Relaxed surfaces of MoTa8HfGa2 (Cccm)

Miller indices refer to the conventional cell with roughly a = 7.3 Å, b = 22.2 Å, c = 5.2 Å. A slab's termination, or an adsorbate's site, needn't be the most stable one. Unless it was free, the lattice is the bulk crystal's, which may come from another functional.

A (110) slab (8 Ga, 4 Hf, 4 Mo and 32 Ta atoms), relaxed in r2SCAN with the first 17 atoms held:
48
Lattice="5.1658 0 0 0 11.6869 0 0 0 28.2686" pbc="T T F"
Ta 0 6.873 11.624
Ga 0 2.373 12.134
Ta 0 9.194 12.805
Ta 2.583 1.796 13.304
Mo 1.291 4.612 13.302
Mo 3.874 4.612 13.302
Ta 2.583 7.428 13.3
Hf 2.583 10.455 13.302
Ta 0 0.03 13.799
Ga 0 6.851 14.47
Ta 0 2.35 14.98
Ta 2.583 0.638 15.636
Ga 2.583 3.511 15.575
Ta 2.583 6.325 15.623
Ta 1.291 9.162 15.663
Ta 3.874 9.162 15.663
Ta 0 4.62 16.187
Ga 0 4.653 7.716
Ta 0 11.603 8.303
Ga 2.583 1.224 8.647
Ta 2.583 4.202 8.635
Ta 2.583 10.062 8.666
Ta 1.312 6.795 8.848
Ta 3.854 6.795 8.848
Ta 0 2.316 9.218
Hf 0 9.277 9.748
Ta 0 4.577 10.461
Ta 1.297 0.034 10.924
Ta 3.868 0.034 10.924
Ta 2.583 2.885 10.932
Ta 2.583 8.619 10.931
Ga 2.583 5.684 11.092
Hf 0 11.582 16.753
Ta 0 6.94 17.354
Ga 2.583 8.105 17.857
Ta 1.291 2.293 18.005
Ta 3.875 2.293 18.005
Ta 2.583 5.213 17.967
Ta 2.583 11.021 18.204
Ta 0 9.193 18.753
Ga 0 4.631 18.984
Ta 0 0.066 19.602
Mo 1.397 6.862 19.964
Mo 3.769 6.862 19.964
Ta 2.583 3.948 20.237
Ta 2.583 9.335 20.277
Hf 2.583 1.16 20.561
Ta 0 2.535 20.691

A (110) slab (8 Ga, 4 Hf, 4 Mo and 32 Ta atoms), relaxed in r2SCAN with the first 16 atoms held:
48
Lattice="5.1658 0 0 0 11.6869 0 0 0 28.4298" pbc="T T F"
Ta 0 6.888 12.295
Mo 1.291 2.306 12.792
Mo 3.874 2.306 12.792
Ta 2.583 5.122 12.79
Hf 2.583 8.149 12.792
Ta 2.583 11.177 12.794
Ta 0 9.411 13.289
Ga 0 4.545 13.96
Ta 0 0.044 14.47
Ga 2.583 1.205 15.065
Ta 2.583 4.019 15.113
Ta 2.583 10.019 15.126
Ta 1.291 6.857 15.153
Ta 3.874 6.857 15.153
Ta 0 2.314 15.677
Hf 0 9.302 16.277
Ta 0 9.285 7.78
Ta 2.583 7.747 8.145
Ga 2.583 10.565 8.108
Ta 2.583 1.965 8.206
Ta 1.33 4.473 8.386
Ta 3.836 4.473 8.386
Ta 0 11.641 8.77
Hf 0 6.954 9.226
Ta 0 2.295 9.877
Ta 2.583 0.558 10.393
Ta 2.583 6.289 10.41
Ta 1.296 9.404 10.405
Ta 3.87 9.404 10.405
Ga 2.583 3.365 10.624
Ta 0 4.553 11.124
Ga 0 0.035 11.616
Ta 0 4.587 16.866
Ga 2.583 5.789 17.366
Ta 2.583 2.898 17.47
Ta 1.292 11.674 17.535
Ta 3.874 11.674 17.535
Ta 2.583 8.699 17.605
Ta 0 6.931 18.019
Ga 0 2.336 18.528
Ta 0 9.326 19.227
Mo 1.382 4.605 19.518
Mo 3.783 4.605 19.518
Ta 2.583 1.61 19.729
Ta 2.583 7.134 19.781
Hf 2.583 10.469 20.051
Ta 0 0.193 20.209
Ga 0 6.728 20.696

A (001) slab (16 Ga, 8 Hf, 8 Mo and 64 Ta atoms), relaxed in r2SCAN:
96
Lattice="7.3414 0 0 0 22.1909 0 0 0 25.3315" pbc="T T F"
Ta 0.167 7.775 7.532
Ta 7.174 14.416 7.532
Mo 0 0 7.887
Hf 1.88 5.497 8.455
Hf 5.461 16.694 8.455
Ga 5.507 9.362 8.779
Ga 1.834 12.829 8.779
Ga 5.443 1.793 8.851
Ta 2.738 8.317 8.852
Ta 0.895 10.129 8.94
Ta 6.446 12.062 8.94
Ta 4.604 13.874 8.852
Ga 1.898 20.398 8.851
Ta 2.692 0.873 9.038
Ta 0.768 2.549 8.992
Ta 6.424 4.574 8.967
Ta 4.746 6.656 8.976
Ta 2.595 15.535 8.976
Ta 0.917 17.617 8.967
Ta 6.573 19.642 8.992
Ta 4.65 21.318 9.038
Ta 3.617 3.646 9.947
Ta 3.724 18.545 9.947
Ta 0.025 7.399 10.003
Ta 7.317 14.792 10.003
Mo 3.671 11.095 10.062
Mo 0 0 10.194
Ta 0.978 4.528 11.198
Ta 2.702 6.536 11.216
Ta 4.639 15.655 11.216
Ta 6.363 17.663 11.198
Ta 4.55 8.396 11.325
Ta 6.436 10.188 11.327
Ta 0.906 12.003 11.327
Ta 2.791 13.795 11.325
Ta 4.572 0.912 11.427
Ta 6.437 2.711 11.423
Ga 1.833 9.272 11.382
Ga 5.508 12.919 11.382
Ta 0.904 19.48 11.423
Ta 2.77 21.278 11.427
Ga 1.826 1.801 11.489
Hf 5.475 5.521 11.487
Hf 1.866 16.67 11.487
Ga 5.515 20.389 11.489
Mo 3.671 11.095 12.452
Ta 3.672 3.607 12.646
Ta 3.67 18.584 12.646
Ta 0.001 7.489 12.686
Ta 7.34 14.702 12.686
Mo 0 0 12.879
Hf 1.805 5.574 13.845
Ga 5.497 9.294 13.843
Ga 1.845 12.897 13.843
Hf 5.537 16.616 13.845
Ga 5.504 1.824 13.95
Ta 2.766 8.385 13.908
Ta 0.901 10.183 13.904
Ta 6.44 12.008 13.904
Ta 4.575 13.806 13.908
Ga 1.837 20.367 13.95
Ta 2.765 0.907 14.004
Ta 0.88 2.7 14.007
Ta 6.462 19.491 14.007
Ta 4.576 21.283 14.004
Ta 6.373 4.56 14.116
Ta 4.649 6.567 14.134
Ta 2.692 15.623 14.134
Ta 0.969 17.631 14.116
Mo 3.671 11.095 15.137
Mo 0 0 15.269
Ta 3.695 3.696 15.328
Ta 3.646 18.495 15.328
Ta 7.288 7.449 15.384
Ta 0.053 14.742 15.384
Ta 4.439 8.546 16.339
Ta 6.362 10.222 16.293
Ta 0.979 11.969 16.293
Ta 2.902 13.645 16.339
Ta 4.566 0.967 16.392
Ta 1.076 4.44 16.355
Ta 2.753 6.521 16.364
Ta 4.588 15.67 16.364
Ta 6.266 17.751 16.355
Ta 2.776 21.224 16.392
Ta 6.408 2.778 16.48
Ga 1.772 9.303 16.481
Ga 5.569 12.888 16.481
Ta 0.933 19.413 16.48
Ga 1.837 1.734 16.553
Ga 5.505 20.457 16.553
Hf 5.551 5.598 16.876
Hf 1.791 16.593 16.876
Mo 3.671 11.095 17.444
Ta 3.838 3.321 17.8
Ta 3.504 18.87 17.8

A (010) slab (4 Ga, 2 Hf, 2 Mo and 16 Ta atoms), relaxed in r2SCAN with the first 8 atoms held:
24
Lattice="5.1658 0 0 0 7.3414 0 0 0 25.0537" pbc="T T F"
Ga 2.583 1.859 11.289
Ga 0 5.483 11.289
Ta 0 0.929 12.15
Ta 2.583 6.412 12.15
Mo 1.291 3.671 13.048
Mo 3.874 3.671 13.048
Ta 2.583 0.929 13.946
Ta 0 6.412 13.946
Hf 0 1.824 7.567
Hf 2.583 5.517 7.567
Ta 2.583 2.643 8.568
Ta 0 4.698 8.568
Ta 1.291 0 9.505
Ta 3.874 0 9.505
Ta 0 2.799 10.328
Ta 2.583 4.543 10.328
Ga 0 1.904 14.743
Ga 2.583 5.437 14.743
Ta 2.583 2.808 15.886
Ta 0 4.534 15.886
Ta 1.291 0 16.464
Ta 3.874 0 16.464
Ta 0 2.435 17.387
Ta 2.583 4.907 17.387

A (130) slab (8 Ga, 4 Hf, 4 Mo and 32 Ta atoms), relaxed in r2SCAN with the first 21 atoms held:
48
Lattice="5.1658 0 0 0 15.6325 0 0 0 25.5138" pbc="T T F"
Ta 0 1.292 11.337
Ta 0 3.895 11.36
Ga 2.583 5.2 11.375
Ta 0 6.465 11.428
Ta 0 9.049 11.482
Ga 2.583 10.315 11.535
Hf 2.583 15.574 11.455
Ta 0 11.619 11.55
Ta 0 14.223 11.573
Ta 2.583 2.655 12.711
Ta 2.583 7.775 12.747
Ta 2.583 12.863 12.803
Ta 1.291 5.217 13.976
Ta 3.874 5.217 13.976
Ga 0 7.818 14.013
Hf 0 2.527 14.06
Mo 1.291 10.343 14.06
Mo 3.874 10.343 14.06
Ga 0 12.868 14.107
Ta 1.291 15.469 14.145
Ta 3.874 15.469 14.145
Ta 2.583 12.616 7.645
Hf 0 12.923 8.676
Ga 0 2.653 8.829
Ga 0 7.721 8.9
Ta 1.32 10.293 9.046
Ta 3.845 10.293 9.046
Ta 1.27 15.625 8.962
Ta 3.896 15.625 8.962
Mo 1.36 5.196 9.052
Mo 3.806 5.196 9.052
Ta 2.583 2.67 9.922
Ta 2.583 7.672 9.997
Ta 2.583 12.853 10.192
Ta 2.583 2.503 15.426
Ta 2.583 7.803 15.439
Ta 2.583 12.891 15.395
Ta 0 6.47 16.353
Ta 0 9.046 16.423
Ta 0 1.192 16.611
Ga 2.583 10.353 16.621
Ta 0 11.623 16.558
Ta 0 14.15 16.611
Ta 0 3.799 16.702
Ga 2.583 15.476 16.755
Hf 2.583 5.264 16.953
Ta 2.583 2.538 17.901
Ta 2.583 12.866 17.865

A (331) slab (20 Ga, 10 Hf, 10 Mo and 80 Ta atoms), relaxed in r2SCAN:
120
Lattice="11.6869 0 0 2.3058 16.9925 0 0 0 24.6883" pbc="T T F"
Ta 2.351 3.571 7.791
Ta 11.944 8.213 7.841
Ta 7.109 9.464 7.836
Ta 4.754 14.015 7.799
Hf 5.789 16.673 7.843
Hf 4.429 8.064 7.886
Ta 7.537 2.626 7.956
Mo 11.625 15.22 8.026
Ta 3.92 11.031 8.145
Ta 2.548 16.538 8.135
Ga 11.51 2.364 8.224
Ta 5.008 5.164 8.182
Ta 11.02 5.473 8.174
Ta 9.631 10.88 8.204
Ga 12.781 10.927 8.208
Ga 9.309 13.731 8.206
Ta 8.824 16.747 8.16
Ga 8.268 5.271 8.288
Ta 4.941 2.162 8.711
Ta 2.142 6.146 8.697
Ta 6.978 11.882 8.733
Ta 2.337 13.546 8.673
Ta 9.466 7.885 8.793
Mo 9.343 0.505 8.855
Ta 2.295 1.517 9.593
Ta 7.024 14.377 9.638
Ta 2.3 8.698 9.662
Ta 11.686 12.987 9.728
Mo 9.342 3.02 9.776
Ta 7.106 7.318 9.771
Ta 6.493 4.196 10.132
Ta 5.33 9.801 10.098
Ta 4.062 15.576 10.095
Ta 12.186 4.228 10.172
Ta 11.059 9.879 10.158
Ta 9.977 15.595 10.203
Ga 7.117 1.402 10.347
Hf 3.483 4.095 10.295
Ga 11.658 7.081 10.337
Hf 4.664 12.679 10.295
Ga 8.202 9.874 10.376
Ga 12.86 15.517 10.359
Ta 4.701 6.747 10.6
Ta 7.098 16.757 10.588
Ta 9.356 12.418 10.723
Ta 11.652 1.107 10.751
Mo 9.455 5.404 10.815
Ta 2.272 11.064 10.782
Ta 2.287 6.353 11.724
Ta 9.373 0.664 11.828
Ta 4.798 2.038 11.835
Mo 9.331 7.757 11.796
Ta 2.23 13.416 11.813
Ta 7.09 12.02 11.867
Hf 2.385 0.423 12.344
Ta 7.717 3.325 12.319
Ga 7.122 6.083 12.321
Hf 3.538 8.919 12.344
Ta 6.508 8.863 12.338
Ta 5.461 14.632 12.282
Ga 8.249 14.601 12.314
Ta 1.614 3.206 12.406
Ga 10.513 3.238 12.374
Ta 12.254 8.975 12.35
Ga 11.64 11.755 12.368
Ta 11.046 14.513 12.369
Ta 11.672 5.818 12.822
Ta 7.083 0.182 12.86
Ta 4.845 4.423 12.876
Mo 9.432 10.081 12.892
Ta 2.277 15.801 12.853
Ta 4.788 11.486 12.965
Ta 4.803 6.775 13.906
Mo 9.307 12.435 13.874
Ta 7.11 16.732 13.938
Ta 9.407 5.42 13.965
Ta 11.664 1.081 14.1
Ta 2.374 11.091 14.089
Ga 5.902 2.322 14.33
Ga 10.56 7.965 14.312
Ga 11.645 16.436 14.341
Hf 2.411 5.159 14.393
Ga 7.104 10.757 14.351
Hf 3.592 13.743 14.394
Ta 8.785 2.243 14.485
Ta 7.703 7.959 14.531
Ta 6.576 13.611 14.516
Ta 3.013 2.262 14.593
Ta 1.745 8.037 14.591
Ta 12.269 13.643 14.556
Ta 11.656 10.52 14.917
Mo 9.42 14.818 14.913
Ta 11.738 3.462 15.05
Ta 7.076 4.851 14.961
Ta 4.775 9.14 15.027
Ta 4.78 16.321 15.096
Mo 7.113 0.34 15.833
Ta 9.296 9.953 15.895
Ta 4.739 4.293 16.015
Ta 11.784 5.956 15.956
Ta 4.933 11.692 15.991
Ta 2.134 15.676 15.977
Ga 10.494 12.567 16.4
Ta 9.938 1.091 16.529
Ga 9.453 4.107 16.482
Ta 3.156 6.807 16.543
Ga 5.981 6.912 16.481
Ta 9.131 6.958 16.484
Ta 7.743 12.365 16.514
Ta 2.068 12.675 16.506
Ga 7.252 15.474 16.465
Ta 4.527 1.301 16.553
Mo 7.137 2.618 16.662
Ta 11.225 15.213 16.733
Hf 1.286 1.165 16.846
Ta 6.818 9.625 16.847
Hf 2.646 9.775 16.802
Ta 2.321 3.824 16.89
Ta 11.653 8.375 16.852
Ta 4.724 14.267 16.897

A (101) slab (20 Ga, 10 Hf, 10 Mo and 80 Ta atoms), relaxed in r2SCAN:
120
Lattice="8.9767 0 0 0 22.1909 0 0 0 24.5461" pbc="T T F"
Ta 8.319 4.411 7.748
Ta 3.83 6.684 7.748
Ta 4.061 13.875 7.748
Ta 8.55 19.412 7.748
Ta 8.425 11.768 7.831
Hf 7.3 16.571 7.846
Hf 2.811 16.716 7.846
Ta 3.937 21.518 7.831
Ga 7.373 1.752 8.143
Ta 4.9 3.891 8.058
Ta 0.412 7.205 8.058
Ga 2.885 9.344 8.143
Ta 0.497 14.499 8.074
Ta 4.986 18.787 8.074
Ga 2.887 1.875 8.186
Ga 7.375 9.221 8.186
Mo 4.93 11.215 8.299
Mo 0.441 22.071 8.299
Ta 2.124 4.756 8.569
Ta 6.612 6.34 8.569
Ta 2.258 12.154 8.701
Ta 6.746 21.133 8.701
Ta 6.766 13.629 8.766
Ta 2.278 19.657 8.766
Ta 0.69 2.713 9.618
Ta 5.178 8.382 9.618
Ta 5.176 15.678 9.572
Ta 0.687 17.608 9.572
Ta 5.222 0.867 9.709
Ta 0.734 10.229 9.709
Ta 6.628 3.6 10.041
Ta 2.14 7.496 10.041
Ta 2.243 14.766 10.023
Ta 6.732 18.52 10.023
Mo 6.7 11.172 10.099
Mo 2.211 22.114 10.099
Hf 8.852 5.536 10.27
Hf 4.363 5.559 10.27
Ga 8.974 12.884 10.292
Ga 4.461 12.993 10.288
Ga 8.949 20.293 10.288
Ga 4.485 20.402 10.292
Ta 8.205 15.597 10.52
Ta 3.716 17.689 10.52
Ta 8.24 0.799 10.662
Ta 3.693 2.712 10.726
Ta 8.181 8.384 10.726
Ta 3.752 10.297 10.662
Ta 2.08 4.45 11.756
Ta 6.569 6.645 11.756
Ta 2.213 12.039 11.759
Ta 6.729 13.84 11.751
Ta 2.24 19.446 11.751
Ta 6.701 21.247 11.759
Ga 1.463 1.737 12.245
Ga 5.951 9.358 12.245
Mo 3.716 0.051 12.273
Ga 5.969 1.737 12.301
Ta 8.204 3.484 12.273
Ta 3.716 7.611 12.273
Ga 1.48 9.358 12.301
Mo 8.204 11.044 12.273
Ta 3.716 14.795 12.273
Hf 1.472 16.643 12.273
Hf 5.96 16.643 12.273
Ta 8.204 18.492 12.273
Ta 5.351 4.45 12.79
Ta 0.863 6.645 12.79
Ta 5.219 12.039 12.787
Ta 0.703 13.84 12.795
Ta 5.191 19.446 12.795
Ta 0.73 21.247 12.787
Ta 3.739 2.712 13.82
Ta 8.227 8.384 13.82
Ta 8.168 0.799 13.884
Ta 3.68 10.297 13.884
Ta 8.204 15.597 14.026
Ta 3.715 17.689 14.026
Hf 7.557 5.536 14.276
Hf 3.069 5.559 14.276
Ga 7.435 12.884 14.254
Ga 2.971 12.993 14.258
Ga 7.459 20.293 14.258
Ga 2.947 20.402 14.254
Mo 0.732 11.172 14.447
Mo 5.221 22.114 14.447
Ta 0.803 3.6 14.505
Ta 5.292 7.496 14.505
Ta 5.188 14.766 14.523
Ta 0.7 18.52 14.523
Ta 2.21 0.867 14.837
Ta 6.698 10.229 14.837
Ta 6.742 2.713 14.929
Ta 2.254 8.382 14.929
Ta 2.256 15.678 14.974
Ta 6.744 17.608 14.974
Ta 5.174 12.154 15.846
Ta 0.666 13.629 15.78
Ta 5.154 19.657 15.78
Ta 0.686 21.133 15.846
Ta 5.308 4.756 15.977
Ta 0.819 6.34 15.977
Mo 2.502 11.215 16.247
Mo 6.99 22.071 16.247
Ga 0.058 1.752 16.403
Ga 4.545 1.875 16.36
Ga 0.057 9.221 16.36
Ga 4.547 9.344 16.403
Ta 2.532 3.891 16.488
Ta 7.02 7.205 16.488
Ta 6.934 14.499 16.472
Ta 2.446 18.787 16.472
Ta 7.984 11.768 16.715
Hf 0.132 16.571 16.7
Hf 4.621 16.716 16.7
Ta 3.495 21.518 16.715
Ta 8.09 4.411 16.798
Ta 3.601 6.684 16.798
Ta 3.37 13.875 16.798
Ta 7.859 19.412 16.798

A (031) slab (20 Ga, 10 Hf, 10 Mo and 80 Ta atoms), relaxed in r2SCAN:
120
Lattice="7.3414 0 0 0 27.0666 0 0 0 24.6633" pbc="T T F"
Ta 6.759 3.9 7.812
Hf 1.999 4.955 7.848
Ta 4.253 17.433 7.812
Hf 1.672 18.489 7.848
Ta 4.335 8.126 7.895
Ta 6.496 12.534 7.861
Ta 6.677 21.66 7.895
Ta 4.516 26.067 7.861
Ga 1.816 0.009 8.142
Ta 3.691 2.53 8.144
Ta 7.084 7.107 8.09
Ga 1.855 13.542 8.142
Ta 7.321 16.063 8.144
Ta 3.928 20.641 8.09
Ga 1.753 9.149 8.234
Ga 1.917 22.683 8.234
Mo 3.764 11.521 8.352
Mo 7.249 25.054 8.352
Ta 6.361 0.646 8.704
Ta 4.651 14.179 8.704
Ta 4.767 5.428 8.753
Ta 6.241 9.797 8.792
Ta 6.245 18.961 8.753
Ta 4.771 23.331 8.792
Ta 1.021 2.309 9.497
Ta 2.65 15.842 9.497
Ta 0.871 11.323 9.707
Ta 2.8 24.856 9.707
Ta 2.788 6.875 9.808
Ta 0.883 20.408 9.808
Ta 3.7 0.769 10.079
Ta 0.071 5.462 10.125
Ta 7.312 14.303 10.079
Ta 3.6 18.995 10.125
Hf 5.583 3.055 10.198
Mo 3.693 9.837 10.154
Hf 5.43 16.588 10.198
Mo 7.319 23.37 10.154
Ga 5.534 12.054 10.338
Ga 5.478 25.588 10.338
Ga 5.491 7.627 10.362
Ga 5.521 21.16 10.362
Ta 2.778 3.922 10.622
Ta 0.893 17.455 10.622
Ta 2.829 12.758 10.696
Ta 0.841 26.291 10.696
Ta 0.882 8.355 10.796
Ta 2.789 21.889 10.796
Ta 6.393 0.759 11.791
Ta 4.579 5.4 11.828
Ta 6.454 9.858 11.808
Ta 4.619 14.292 11.791
Ta 6.433 18.933 11.828
Ta 4.558 23.392 11.808
Hf 1.835 1.591 12.332
Mo 3.559 8.357 12.332
Ga 1.86 10.602 12.302
Ta 0.031 12.793 12.29
Hf 1.835 15.124 12.332
Mo 0.111 21.891 12.332
Ga 1.811 24.136 12.302
Ta 3.639 26.326 12.29
Ta 0.031 3.922 12.373
Ga 1.86 6.112 12.361
Ta 3.639 17.455 12.373
Ga 1.811 19.645 12.361
Ta 4.579 11.315 12.836
Ta 6.433 24.848 12.836
Ta 4.619 2.423 12.872
Ta 6.454 6.856 12.855
Ta 6.393 15.956 12.872
Ta 4.558 20.389 12.855
Ta 0.882 8.359 13.868
Ta 2.789 21.892 13.868
Ta 2.829 3.957 13.967
Ta 2.778 12.792 14.041
Ta 0.841 17.49 13.967
Ta 0.893 26.326 14.041
Ga 5.534 4.66 14.325
Ga 5.491 9.088 14.301
Ga 5.478 18.194 14.325
Ga 5.521 22.621 14.301
Hf 5.43 0.127 14.465
Mo 3.693 6.878 14.51
Ta 0.071 11.253 14.538
Hf 5.583 13.66 14.465
Mo 7.319 20.411 14.51
Ta 3.6 24.786 14.538
Ta 7.312 2.412 14.585
Ta 3.7 15.945 14.585
Ta 2.788 9.84 14.855
Ta 0.883 23.373 14.855
Ta 0.871 5.392 14.956
Ta 2.8 18.925 14.956
Ta 2.65 0.872 15.166
Ta 1.021 14.406 15.166
Ta 6.241 6.917 15.871
Ta 4.767 11.287 15.911
Ta 4.771 20.45 15.871
Ta 6.245 24.82 15.911
Ta 4.651 2.535 15.959
Ta 6.361 16.068 15.959
Mo 3.764 5.194 16.312
Mo 7.249 18.727 16.312
Ga 1.753 7.565 16.429
Ga 1.917 21.099 16.429
Ta 7.321 0.651 16.519
Ga 1.855 3.172 16.521
Ta 3.691 14.184 16.519
Ga 1.816 16.706 16.521
Ta 7.084 9.607 16.573
Ta 3.928 23.14 16.573
Ta 6.496 4.18 16.803
Ta 4.335 8.588 16.769
Hf 1.999 11.759 16.815
Ta 4.516 17.714 16.803
Ta 6.677 22.121 16.769
Hf 1.672 25.292 16.815
Ta 6.759 12.815 16.852
Ta 4.253 26.348 16.852

A (021) slab (12 Ga, 6 Hf, 6 Mo and 48 Ta atoms), relaxed in r2SCAN with the first 29 atoms held:
72
Lattice="7.3414 0 0 3.6707 12.239 0 0 0 29.0071" pbc="T T F"
Ga 9.2 11.653 11.755
Ta 0.882 0.244 12.141
Ta 4.553 6.544 12.225
Mo 3.671 9.514 12.183
Ga 9.2 7.374 12.611
Ta 6.374 1.905 12.914
Ta 7.341 5.179 13.014
Ta 6.412 8.155 12.975
Hf 1.835 2.849 13.354
Ta 3.671 0.519 13.694
Ta 8.271 9.782 13.733
Ta 4.638 3.793 13.794
Ga 5.483 10.563 14.096
Mo 3.671 8.423 14.525
Ta 10.13 11.393 14.482
Ta 2.788 5.454 14.567
Ga 5.483 6.284 14.953
Ta 0.968 0.815 15.256
Ta 8.271 7.064 15.316
Ta 7.341 4.089 15.356
Hf 5.506 1.759 15.695
Ta 7.341 11.668 16.035
Ta 2.703 2.703 16.135
Ta 6.412 8.692 16.074
Ga 9.2 9.473 16.438
Ta 4.553 10.303 16.824
Ta 4.553 4.364 16.908
Mo 3.671 7.333 16.866
Ga 1.859 5.194 17.295
Mo 10.494 11.963 7.846
Ta 4.326 8.532 7.882
Ga 9.046 9.6 7.986
Ta 7.096 7.54 8.234
Hf 2.042 5.302 8.355
Ta 6.756 4.299 8.51
Ta 6.277 10.236 8.504
Ta 3.891 2.997 9.005
Ta 4.793 5.987 9.182
Ta 8.204 11.941 9.172
Ga 1.799 0.555 9.373
Mo 3.66 10.586 9.738
Ta 6.462 1.347 9.873
Ta 2.777 7.601 9.921
Ta 1.097 3.103 10.39
Ga 5.502 8.412 10.385
Ta 7.459 6.278 10.517
Ta 8.214 9.247 10.662
Hf 5.615 3.933 11.044
Ta 3.65 1.711 11.277
Ta 2.798 4.883 11.3
Ta 6.4 10.886 11.401
Ta 6.406 5.961 17.641
Ta 7.346 2.94 17.799
Ta 10.138 11.977 17.769
Hf 1.941 0.682 18.004
Ta 8.214 7.619 18.354
Ta 7.449 10.567 18.511
Ta 4.744 1.55 18.636
Ga 5.498 8.408 18.657
Ta 2.77 3.271 19.144
Ta 2.802 9.237 19.101
Mo 3.682 6.243 19.299
Ga 5.466 4.111 19.633
Ta 8.206 4.89 19.833
Ta 4.8 10.842 19.853
Ta 7.532 1.556 20.02
Ta 3.067 0.295 20.543
Ta 6.32 6.597 20.531
Hf 9.355 11.524 20.674
Ta 7.133 9.301 20.787
Ga 9.092 7.246 20.966
Ta 4.36 8.313 21.152

A (111) slab (12 Ga, 6 Hf, 6 Mo and 48 Ta atoms), relaxed in r2SCAN:
72
Lattice="8.9767 0 0 -3.002 11.2947 0 0 0 26.859" pbc="T T F"
Ta 7.071 7.034 7.712
Ta 5.138 3.845 7.842
Ta 0.563 6.033 7.889
Ga 0.199 8.691 7.995
Ga 4.568 8.554 8.119
Ta -0.992 11.063 8.158
Ta 6.512 1.707 8.412
Mo 2.481 10.239 8.568
Ta 0.929 2.308 8.875
Hf 7.649 4.369 9.054
Hf 2.834 4.475 9.056
Ta 5.207 11.175 9.167
Ta 3.71 1.453 9.323
Ta 2.236 7.393 9.276
Ta 5.369 6.256 9.537
Ta -2.205 9.148 9.695
Ta -0.66 7.154 10.297
Mo 0.783 10 10.331
Ta 5.245 3.233 10.564
Ta 3.693 8.975 10.718
Ga 1.54 0.358 10.81
Ga 5.973 0.448 10.806
Ta 8.272 2.182 10.963
Ta 0.814 5.15 11.001
Ta 2.257 2.975 11.565
Ta 3.781 5.894 11.6
Ta 6.773 4.988 11.941
Ga 1.527 7.75 12.033
Ga 6.03 7.749 12.031
Ta 5.265 10.504 12.095
Ta 3.743 0.995 12.465
Mo -0.705 9.46 12.463
Ta 6.768 1.791 13.135
Ta 2.263 10.299 13.103
Hf 0.044 3.672 13.429
Hf 4.532 3.672 13.429
Ta -0.709 6.575 13.374
Ta 0.797 0.769 13.485
Ta 2.297 5.553 13.724
Ta 3.799 8.34 13.756
Ta 5.321 6.35 14.394
Mo -2.209 9.179 14.396
Ta 0.798 8.135 14.764
Ga 0.032 10.89 14.828
Ga 4.535 10.889 14.826
Ta 2.291 2.357 14.918
Ta 5.284 1.451 15.259
Ta 6.808 4.37 15.294
Ta 8.251 2.194 15.858
Ta 0.793 5.162 15.896
Ga -1.453 6.986 16.049
Ga 3.091 6.896 16.053
Ta 2.37 9.664 16.141
Ta 3.819 4.111 16.295
Mo 5.28 8.638 16.528
Ta 0.748 0.19 16.562
Ta -0.709 9.49 17.164
Ta 3.695 1.088 17.322
Ta 5.354 5.892 17.536
Ta 3.827 11.246 17.583
Ta 0.855 7.464 17.692
Hf 6.231 2.869 17.803
Hf 1.416 2.975 17.805
Ta -0.841 5.036 17.984
Mo 3.581 8.4 18.291
Ta 2.552 5.637 18.447
Ta -1.922 7.576 18.701
Ga 1.494 10.084 18.74
Ga 5.863 9.948 18.864
Ta 8.501 1.311 18.97
Ta 3.926 3.5 19.017
Ta 1.993 0.31 19.147

A (151) slab (16 Ga, 8 Hf, 8 Mo and 64 Ta atoms), relaxed in r2SCAN:
96
Lattice="8.9767 0 0 2.9434 15.3186 0 0 0 27.1316" pbc="T T F"
Ta 7.762 12.317 7.757
Ta 3.79 5.885 7.856
Ta 7.228 9.706 7.973
Ga 4.26 2.749 8.078
Ga 8.977 2.665 8.167
Ta 3.676 8.715 8.517
Ta 5.3 11.401 8.515
Mo 5.158 0.241 8.617
Ta 2.084 0.854 8.556
Hf 6.094 7.115 8.744
Hf 10.235 7.225 8.686
Ta 9.798 10.291 8.849
Ta 3.773 13.529 9.014
Ta 2.222 4.289 9.139
Ta 8.095 4.976 9.339
Ta 8.331 0.221 9.427
Ta 9.618 13.015 9.506
Ta 6.68 2.253 9.732
Mo 6.752 13.909 9.75
Ta 5.275 4.532 10.029
Ga 3.067 11.138 10.194
Ga 7.49 11.239 10.246
Ta 8.286 8.533 10.313
Ta 3.754 1.496 10.494
Ta 5.275 9.398 10.485
Ta 3.706 6.623 10.606
Ta 0.867 2.601 10.717
Ga 4.509 15.139 11.136
Ta 2.265 8.683 11.234
Ga 8.968 15.187 11.167
Ta 9.755 5.922 11.35
Mo 5.202 12.429 11.376
Ta 6.764 6.864 11.645
Ta 11.236 13.456 11.589
Ta 9.77 10.729 11.807
Hf 7.545 4.036 11.963
Hf 3.055 4.078 11.979
Ta 8.288 1.189 12.298
Ta 8.277 12.747 12.423
Ta 5.299 2.217 12.539
Ta 6.724 9.946 12.591
Mo 3.798 10.973 12.843
Ta 6.712 14.733 12.853
Ga 4.482 8.219 12.995
Ga 9.019 8.23 13.035
Ta 2.271 1.496 13.275
Ta 5.29 5.483 13.284
Ta 2.262 6.53 13.487
Ta 3.801 13.965 13.644
Ta 9.749 15.012 13.847
Ta 0.848 3.681 13.857
Ga 6.02 12.265 14.096
Ga 10.557 12.276 14.137
Ta 8.328 5.762 14.279
Mo 2.264 9.522 14.289
Ta 8.315 10.549 14.541
Ta 6.797 2.959 14.592
Ta 6.763 7.748 14.709
Ta 3.808 3.988 14.833
Hf 4.551 1.14 15.169
Hf 9.041 1.098 15.153
Ta 5.269 9.766 15.325
Ta 3.804 7.039 15.543
Ta 8.275 13.631 15.487
Mo 9.838 8.066 15.756
Ta 5.284 14.573 15.782
Ta 3.797 11.812 15.898
Ga 6.071 5.308 15.965
Ga 1.554 5.355 15.995
Ta 2.252 2.575 16.415
Ta 11.333 13.872 16.525
Ta 8.342 3.681 16.637
Ta 9.765 11.097 16.647
Ta 6.753 11.962 16.818
Ga 7.549 9.256 16.885
Ga 2.995 9.357 16.938
Ta 6.821 0.644 17.102
Ta 5.416 2.923 17.4
Mo 8.287 6.586 17.381
Ta 5.422 7.48 17.625
Ta 3.765 4.955 17.704
Ta 4.001 0.201 17.792
Ta 0.897 0.887 17.993
Ta 2.29 6.966 18.118
Ta 5.241 10.204 18.283
Hf 4.804 13.27 18.445
Hf 8.945 13.38 18.387
Mo 6.938 4.935 18.514
Ta 1.035 4.322 18.576
Ta 9.739 9.094 18.617
Ta 2.386 11.78 18.614
Ga 3.119 2.512 18.964
Ga 7.836 2.427 19.054
Ta 7.812 10.788 19.158
Ta 11.25 14.61 19.276
Ta 7.277 8.178 19.375
